Relaxed surfaces of Pb18Zr24C16Ti8InAs (P3m1)

Miller indices refer to the conventional cell with roughly a = 6.7 Å, c = 32.8 Å. A slab's termination, or an adsorbate's site, needn't be the most stable one. Unless it was free, the lattice is the bulk crystal's, which may come from another functional.

A (0001) slab (1 As, 16 C, 1 In, 18 Pb, 8 Ti and 24 Zr atoms), relaxed in RPBE with the first 36 atoms held:
68
Lattice="6.7523 0 0 -3.3761 5.8476 0 0 0 45.2223" pbc="T T F"
Pb 1.688 0.975 6.27
Pb 5.064 0.975 6.27
Pb 0 3.898 6.268
Pb 3.376 3.899 6.27
Zr 3.376 1.949 9.052
Zr 0 1.951 9.052
Zr -1.687 4.872 9.052
Zr 1.687 4.872 9.052
C 0 0 10.29
C 3.376 0.002 10.299
C 1.69 2.923 10.299
C 5.063 2.923 10.299
Zr 1.687 0.974 11.536
Zr 5.065 0.974 11.536
Zr 0 3.898 11.539
Zr 3.376 3.899 11.536
Pb 0 1.949 14.113
Pb 3.376 1.949 14.113
Pb -1.688 4.873 14.113
Pb 1.688 4.873 14.113
Ti 1.685 0.973 16.536
Ti 5.067 0.973 16.536
Ti 0 3.898 16.53
Ti 3.376 3.902 16.536
C 0 0 17.588
C 3.376 0.004 17.575
C 1.691 2.922 17.575
C 5.061 2.922 17.575
Ti 3.376 1.949 18.624
Ti 0 1.967 18.627
Ti -1.672 4.864 18.627
Ti 1.672 4.864 18.627
Pb 1.685 0.973 21.042
Pb 5.067 0.973 21.042
In 0 3.898 21.043
Pb 3.376 3.902 21.042
Zr 3.376 1.949 23.624
Zr 0 1.961 23.622
Zr -1.678 4.867 23.622
Zr 1.678 4.867 23.622
C 0 0 24.856
C 3.376 0.002 24.866
C 1.689 2.923 24.866
C 5.063 2.923 24.866
Zr 1.687 0.974 26.104
Zr 5.065 0.974 26.104
Zr 0 3.898 26.108
Zr 3.376 3.899 26.104
Pb 0 1.946 28.673
Pb 3.376 1.949 28.674
Pb -1.691 4.874 28.673
Pb 1.691 4.874 28.673
Zr 1.686 0.974 31.232
Zr 5.066 0.974 31.232
Zr 0 3.898 31.23
Zr 3.376 3.901 31.232
C 0 0 32.464
C -1.684 2.926 32.48
C 1.684 2.926 32.48
C 0 5.843 32.48
Zr 3.376 1.949 33.72
Zr 0 1.951 33.731
Zr -1.687 4.872 33.731
Zr 1.687 4.872 33.731
As 0 3.898 35.864
Pb 1.684 0.972 36.517
Pb 5.069 0.972 36.517
Pb 3.376 3.904 36.517

A (0001) slab with H added as an adsorbate (1 As, 16 C, 1 H, 1 In, 18 Pb, 8 Ti and 24 Zr atoms), relaxed in RPBE with the first 36 atoms held:
69
Lattice="6.7523 0 0 -3.3761 5.8476 0 0 0 45.2223" pbc="T T F"
Pb 1.688 0.975 6.27
Pb 5.064 0.975 6.27
Pb 0 3.898 6.268
Pb 3.376 3.899 6.27
Zr 3.376 1.949 9.052
Zr 0 1.951 9.052
Zr -1.687 4.872 9.052
Zr 1.687 4.872 9.052
C 0 0 10.29
C 3.376 0.002 10.299
C 1.69 2.923 10.299
C 5.063 2.923 10.299
Zr 1.687 0.974 11.536
Zr 5.065 0.974 11.536
Zr 0 3.898 11.539
Zr 3.376 3.899 11.536
Pb 0 1.949 14.113
Pb 3.376 1.949 14.113
Pb -1.688 4.873 14.113
Pb 1.688 4.873 14.113
Ti 1.685 0.973 16.536
Ti 5.067 0.973 16.536
Ti 0 3.898 16.53
Ti 3.376 3.902 16.536
C 0 0 17.588
C 3.376 0.004 17.575
C 1.691 2.922 17.575
C 5.061 2.922 17.575
Ti 3.376 1.949 18.624
Ti 0 1.967 18.627
Ti -1.672 4.864 18.627
Ti 1.672 4.864 18.627
Pb 1.685 0.973 21.042
Pb 5.067 0.973 21.042
In 0 3.898 21.043
Pb 3.376 3.902 21.042
Zr -0.002 1.961 23.621
Zr 3.374 1.95 23.623
Zr -1.68 4.868 23.622
Zr 1.677 4.868 23.621
C 3.375 0.002 24.867
C 6.75 0.001 24.858
C 1.687 2.924 24.867
C 5.061 2.924 24.867
Zr 1.685 0.975 26.104
Zr 5.063 0.975 26.104
Zr -0.002 3.9 26.109
Zr 3.374 3.901 26.104
Pb -0.003 1.949 28.688
Pb 3.373 1.951 28.689
Pb -1.693 4.876 28.684
Pb 1.687 4.875 28.688
Zr 1.687 0.971 31.261
Zr 5.061 0.977 31.259
Zr -0.01 3.904 31.253
Zr 3.379 3.901 31.261
C -1.69 2.933 32.515
C 1.675 2.931 32.492
C -3.366 5.841 32.488
C -0.009 5.845 32.515
Zr -0.009 1.945 33.742
Zr 1.687 4.883 33.742
Zr 3.36 1.959 33.762
Zr -1.681 4.869 33.809
As 0.223 3.77 35.883
H -1.371 4.69 35.907
Pb 4.986 1.02 36.477
Pb 1.586 1.038 36.625
Pb 3.27 3.955 36.625

A (0001) slab with H added as an adsorbate (1 As, 16 C, 1 H, 1 In, 18 Pb, 8 Ti and 24 Zr atoms), relaxed in RPBE with the first 36 atoms held:
69
Lattice="6.7523 0 0 -3.3761 5.8476 0 0 0 45.2223" pbc="T T F"
Pb 1.688 0.975 6.27
Pb 5.064 0.975 6.27
Pb 0 3.898 6.268
Pb 3.376 3.899 6.27
Zr 3.376 1.949 9.052
Zr 0 1.951 9.052
Zr -1.687 4.872 9.052
Zr 1.687 4.872 9.052
C 0 0 10.29
C 3.376 0.002 10.299
C 1.69 2.923 10.299
C 5.063 2.923 10.299
Zr 1.687 0.974 11.536
Zr 5.065 0.974 11.536
Zr 0 3.898 11.539
Zr 3.376 3.899 11.536
Pb 0 1.949 14.113
Pb 3.376 1.949 14.113
Pb -1.688 4.873 14.113
Pb 1.688 4.873 14.113
Ti 1.685 0.973 16.536
Ti 5.067 0.973 16.536
Ti 0 3.898 16.53
Ti 3.376 3.902 16.536
C 0 0 17.588
C 3.376 0.004 17.575
C 1.691 2.922 17.575
C 5.061 2.922 17.575
Ti 3.376 1.949 18.624
Ti 0 1.967 18.627
Ti -1.672 4.864 18.627
Ti 1.672 4.864 18.627
Pb 1.685 0.973 21.042
Pb 5.067 0.973 21.042
In 0 3.898 21.043
Pb 3.376 3.902 21.042
Zr 3.376 1.949 23.622
Zr 0 1.96 23.621
Zr -1.678 4.867 23.621
Zr 1.678 4.867 23.621
C 0 0 24.858
C 3.376 0.001 24.867
C 1.689 2.923 24.867
C 5.064 2.923 24.867
Zr 1.687 0.974 26.105
Zr 5.065 0.974 26.105
Zr 0 3.898 26.11
Zr 3.376 3.899 26.105
Pb 0 1.949 28.688
Pb 3.376 1.949 28.684
Pb -1.688 4.873 28.688
Pb 1.688 4.873 28.688
Zr 1.691 0.976 31.257
Zr 5.062 0.976 31.257
Zr 0 3.898 31.269
Zr 3.376 3.895 31.257
C 0 0 32.482
C -1.684 2.926 32.513
C 1.684 2.926 32.513
C 0 5.843 32.513
Zr 3.376 1.949 33.747
Zr 0 1.925 33.76
Zr -1.709 4.885 33.76
Zr 1.709 4.885 33.76
As 0 3.898 35.791
Pb 1.679 0.97 36.512
Pb 5.073 0.97 36.512
Pb 3.376 3.909 36.512
H 0 3.898 37.306

A (0001) slab with H added as an adsorbate (1 As, 16 C, 1 H, 1 In, 18 Pb, 8 Ti and 24 Zr atoms), relaxed in RPBE with the first 32 atoms held:
69
Lattice="6.7523 0 0 -3.3761 5.8476 0 0 0 45.2223" pbc="T T F"
Pb 1.684 0.972 6.214
Pb 5.068 0.972 6.214
Pb 3.376 3.903 6.214
As 0 3.898 6.869
Zr 3.376 1.949 9.013
Zr 0 1.952 9
Zr -1.686 4.872 9
Zr 1.686 4.872 9
C 0 0 10.261
C -1.685 2.925 10.255
C 1.685 2.925 10.255
C 0 5.844 10.255
Zr 1.686 0.974 11.498
Zr 5.066 0.974 11.498
Zr 0 3.898 11.502
Zr 3.376 3.9 11.498
Pb 0 1.946 14.058
Pb 3.376 1.949 14.055
Pb -1.691 4.874 14.058
Pb 1.691 4.874 14.058
Zr 1.687 0.974 16.622
Zr 5.065 0.974 16.622
Zr 0 3.898 16.617
Zr 3.376 3.899 16.622
C 0 0 17.87
C 3.376 0.002 17.86
C 1.69 2.923 17.86
C 5.063 2.923 17.86
Zr 3.376 1.949 19.103
Zr 0 1.961 19.104
Zr -1.678 4.867 19.104
Zr 1.678 4.867 19.104
Pb 1.685 0.973 21.683
Pb 5.067 0.973 21.683
In 0 3.898 21.683
Pb 3.376 3.902 21.683
Ti 3.377 1.949 24.104
Ti 0 1.967 24.101
Ti -1.671 4.863 24.099
Ti 1.673 4.864 24.101
C 0 0 25.141
C 3.377 0.003 25.153
C 1.691 2.922 25.153
C 5.062 2.921 25.153
Ti 1.686 0.971 26.188
Ti 5.068 0.973 26.19
Ti -0.001 3.899 26.193
Ti 3.378 3.902 26.188
Pb 0 1.948 28.622
Pb 3.378 1.948 28.621
Pb -1.687 4.873 28.617
Pb 1.689 4.873 28.622
Zr 1.69 0.971 31.194
Zr 5.066 0.974 31.213
Zr -0.001 3.899 31.194
Zr 3.38 3.899 31.194
C -0.001 0 32.449
C 3.38 0 32.45
C -1.686 2.92 32.45
C 1.69 2.923 32.417
Zr 0.034 1.967 33.685
Zr 3.345 1.967 33.686
Zr 1.69 4.835 33.685
Zr -1.687 4.872 33.683
Pb 5.064 0.975 36.113
Pb 1.689 0.977 36.455
Pb 0.005 3.896 36.453
Pb 3.375 3.896 36.455
H 5.07 0.971 37.895

A (0001) slab with H added as an adsorbate (1 As, 16 C, 1 H, 1 In, 18 Pb, 8 Ti and 24 Zr atoms), relaxed in RPBE with the first 32 atoms held:
69
Lattice="6.7523 0 0 -3.3761 5.8476 0 0 0 45.2223" pbc="T T F"
Pb 1.684 0.972 6.214
Pb 5.068 0.972 6.214
Pb 3.376 3.903 6.214
As 0 3.898 6.869
Zr 3.376 1.949 9.013
Zr 0 1.952 9
Zr -1.686 4.872 9
Zr 1.686 4.872 9
C 0 0 10.261
C -1.685 2.925 10.255
C 1.685 2.925 10.255
C 0 5.844 10.255
Zr 1.686 0.974 11.498
Zr 5.066 0.974 11.498
Zr 0 3.898 11.502
Zr 3.376 3.9 11.498
Pb 0 1.946 14.058
Pb 3.376 1.949 14.055
Pb -1.691 4.874 14.058
Pb 1.691 4.874 14.058
Zr 1.687 0.974 16.622
Zr 5.065 0.974 16.622
Zr 0 3.898 16.617
Zr 3.376 3.899 16.622
C 0 0 17.87
C 3.376 0.002 17.86
C 1.69 2.923 17.86
C 5.063 2.923 17.86
Zr 3.376 1.949 19.103
Zr 0 1.961 19.104
Zr -1.678 4.867 19.104
Zr 1.678 4.867 19.104
Pb 1.685 0.973 21.684
Pb 5.068 0.973 21.684
In 0 3.898 21.683
Pb 3.377 3.902 21.684
Ti 3.376 1.949 24.108
Ti 0.001 1.967 24.105
Ti -1.672 4.865 24.105
Ti 1.672 4.864 24.103
C 0 0 25.146
C 3.376 0.003 25.158
C 1.691 2.922 25.158
C 5.062 2.922 25.157
Ti 1.686 0.973 26.195
Ti 5.067 0.972 26.193
Ti 0.001 3.899 26.198
Ti 3.375 3.903 26.193
Pb 0.002 1.949 28.631
Pb 3.375 1.949 28.631
Pb -1.688 4.875 28.631
Pb 1.688 4.873 28.622
Zr 1.688 0.975 31.23
Zr 5.064 0.966 31.204
Zr 0.008 3.903 31.203
Zr 3.368 3.903 31.204
C -1.688 2.924 32.356
C 0 0 32.465
C 3.376 0 32.465
C 1.688 2.924 32.465
Zr -0.036 1.97 33.707
Zr 3.412 1.97 33.707
Zr -1.688 4.831 33.707
Zr 1.688 4.873 33.709
H -1.688 2.924 34.77
Pb 1.688 0.974 36.402
Pb 5.064 0.929 36.541
Pb 0.041 3.922 36.541
Pb 3.336 3.921 36.541

A (0001) slab with OH added as an adsorbate (1 As, 16 C, 1 H, 1 In, 1 O, 18 Pb, 8 Ti and 24 Zr atoms), relaxed in RPBE with the first 36 atoms held:
70
Lattice="6.7523 0 0 -3.3761 5.8476 0 0 0 45.2223" pbc="T T F"
Pb 1.688 0.975 6.27
Pb 5.064 0.975 6.27
Pb 0 3.898 6.268
Pb 3.376 3.899 6.27
Zr 3.376 1.949 9.052
Zr 0 1.951 9.052
Zr -1.687 4.872 9.052
Zr 1.687 4.872 9.052
C 0 0 10.29
C 3.376 0.002 10.299
C 1.69 2.923 10.299
C 5.063 2.923 10.299
Zr 1.687 0.974 11.536
Zr 5.065 0.974 11.536
Zr 0 3.898 11.539
Zr 3.376 3.899 11.536
Pb 0 1.949 14.113
Pb 3.376 1.949 14.113
Pb -1.688 4.873 14.113
Pb 1.688 4.873 14.113
Ti 1.685 0.973 16.536
Ti 5.067 0.973 16.536
Ti 0 3.898 16.53
Ti 3.376 3.902 16.536
C 0 0 17.588
C 3.376 0.004 17.575
C 1.691 2.922 17.575
C 5.061 2.922 17.575
Ti 3.376 1.949 18.624
Ti 0 1.967 18.627
Ti -1.672 4.864 18.627
Ti 1.672 4.864 18.627
Pb 1.685 0.973 21.042
Pb 5.067 0.973 21.042
In 0 3.898 21.043
Pb 3.376 3.902 21.042
Zr 3.376 1.949 23.622
Zr 0 1.961 23.622
Zr -1.678 4.868 23.621
Zr 1.679 4.868 23.621
C 0 0 24.858
C 3.377 0.001 24.868
C 1.69 2.923 24.868
C 5.063 2.923 24.867
Zr 1.688 0.974 26.105
Zr 5.066 0.974 26.104
Zr 0 3.898 26.109
Zr 3.377 3.899 26.104
Pb 0.003 1.948 28.686
Pb 3.38 1.951 28.686
Pb -1.687 4.877 28.685
Pb 1.693 4.875 28.685
Zr 1.69 0.975 31.26
Zr 5.071 0.982 31.259
Zr -0.004 3.896 31.256
Zr 3.386 3.9 31.257
C 0.013 0.008 32.485
C -1.683 2.923 32.515
C 1.685 2.922 32.505
C -0.004 5.846 32.506
Zr 1.688 4.873 33.722
Zr 3.374 1.95 33.755
Zr 0.003 1.958 33.769
Zr -1.686 4.862 33.766
As 0.091 3.952 35.8
Pb 1.763 0.879 36.467
Pb 5.115 0.984 36.769
Pb 3.243 3.893 36.827
O 4.832 2.792 38.282
H -1.095 3.313 38.279

A (0001) slab with OH added as an adsorbate (1 As, 16 C, 1 H, 1 In, 1 O, 18 Pb, 8 Ti and 24 Zr atoms), relaxed in RPBE with the first 36 atoms held:
70
Lattice="6.7523 0 0 -3.3761 5.8476 0 0 0 45.2223" pbc="T T F"
Pb 1.688 0.975 6.27
Pb 5.064 0.975 6.27
Pb 0 3.898 6.268
Pb 3.376 3.899 6.27
Zr 3.376 1.949 9.052
Zr 0 1.951 9.052
Zr -1.687 4.872 9.052
Zr 1.687 4.872 9.052
C 0 0 10.29
C 3.376 0.002 10.299
C 1.69 2.923 10.299
C 5.063 2.923 10.299
Zr 1.687 0.974 11.536
Zr 5.065 0.974 11.536
Zr 0 3.898 11.539
Zr 3.376 3.899 11.536
Pb 0 1.949 14.113
Pb 3.376 1.949 14.113
Pb -1.688 4.873 14.113
Pb 1.688 4.873 14.113
Ti 1.685 0.973 16.536
Ti 5.067 0.973 16.536
Ti 0 3.898 16.53
Ti 3.376 3.902 16.536
C 0 0 17.588
C 3.376 0.004 17.575
C 1.691 2.922 17.575
C 5.061 2.922 17.575
Ti 3.376 1.949 18.624
Ti 0 1.967 18.627
Ti -1.672 4.864 18.627
Ti 1.672 4.864 18.627
Pb 1.685 0.973 21.042
Pb 5.067 0.973 21.042
In 0 3.898 21.043
Pb 3.376 3.902 21.042
Zr 3.376 1.948 23.622
Zr 0 1.959 23.621
Zr -1.678 4.866 23.62
Zr 1.679 4.866 23.621
C 3.376 0 24.867
C 1.689 2.922 24.866
C 5.063 2.922 24.867
C -3.376 5.846 24.858
Zr 1.687 0.973 26.103
Zr 5.065 0.973 26.104
Zr 0.001 3.897 26.107
Zr 3.376 3.898 26.103
Pb -0.003 1.948 28.687
Pb 3.375 1.95 28.688
Pb -1.693 4.874 28.682
Pb 1.686 4.877 28.687
Zr 1.682 0.971 31.256
Zr 5.059 0.975 31.27
Zr -0.011 3.907 31.252
Zr 3.375 3.905 31.257
C 3.378 0.002 32.518
C 6.744 0 32.499
C -1.69 2.929 32.513
C 1.677 2.927 32.485
Zr 0.018 1.969 33.742
Zr 3.34 1.974 33.753
Zr 1.686 4.835 33.756
Zr -1.685 4.882 33.765
As -0.042 3.824 35.914
Pb 4.865 0.776 36.276
Pb 1.534 1.178 36.583
Pb 3.534 3.93 36.555
O 4.714 1.013 38.399
H 5.355 0.411 38.822

A (0001) slab with OH added as an adsorbate (1 As, 16 C, 1 H, 1 In, 1 O, 18 Pb, 8 Ti and 24 Zr atoms), relaxed in RPBE with the first 32 atoms held:
70
Lattice="6.7523 0 0 -3.3761 5.8476 0 0 0 45.2223" pbc="T T F"
Pb 1.684 0.972 6.214
Pb 5.068 0.972 6.214
Pb 3.376 3.903 6.214
As 0 3.898 6.869
Zr 3.376 1.949 9.013
Zr 0 1.952 9
Zr -1.686 4.872 9
Zr 1.686 4.872 9
C 0 0 10.261
C -1.685 2.925 10.255
C 1.685 2.925 10.255
C 0 5.844 10.255
Zr 1.686 0.974 11.498
Zr 5.066 0.974 11.498
Zr 0 3.898 11.502
Zr 3.376 3.9 11.498
Pb 0 1.946 14.058
Pb 3.376 1.949 14.055
Pb -1.691 4.874 14.058
Pb 1.691 4.874 14.058
Zr 1.687 0.974 16.622
Zr 5.065 0.974 16.622
Zr 0 3.898 16.617
Zr 3.376 3.899 16.622
C 0 0 17.87
C 3.376 0.002 17.86
C 1.69 2.923 17.86
C 5.063 2.923 17.86
Zr 3.376 1.949 19.103
Zr 0 1.961 19.104
Zr -1.678 4.867 19.104
Zr 1.678 4.867 19.104
Pb 1.684 0.971 21.684
Pb 5.066 0.971 21.684
In -0.001 3.896 21.683
Pb 3.375 3.9 21.684
Ti 3.374 1.945 24.105
Ti -0.002 1.964 24.102
Ti -1.674 4.86 24.102
Ti 1.67 4.86 24.101
C 3.375 5.844 25.143
C 1.689 2.918 25.155
C 5.06 2.919 25.155
C -0.002 5.847 25.155
Ti 1.683 0.969 26.193
Ti 5.065 0.968 26.19
Ti -0.001 3.894 26.196
Ti 3.374 3.898 26.19
Pb -0.001 1.943 28.625
Pb 3.372 1.942 28.625
Pb -1.69 4.867 28.626
Pb 1.686 4.867 28.619
Zr 1.685 0.965 31.219
Zr 5.062 0.961 31.198
Zr 0.002 3.894 31.201
Zr 3.369 3.894 31.2
C 5.061 2.917 32.418
C 1.685 2.912 32.456
C -0.006 5.841 32.455
C 3.377 5.841 32.455
Zr -0.042 1.961 33.688
Zr 3.413 1.961 33.685
Zr -1.692 4.822 33.696
Zr 1.686 4.868 33.695
Pb 1.754 1.048 36.14
Pb 5.1 0.991 36.497
Pb 0.006 3.912 36.475
Pb 3.398 3.92 36.475
O 1.577 0.65 38.255
H 1.85 1.456 38.73
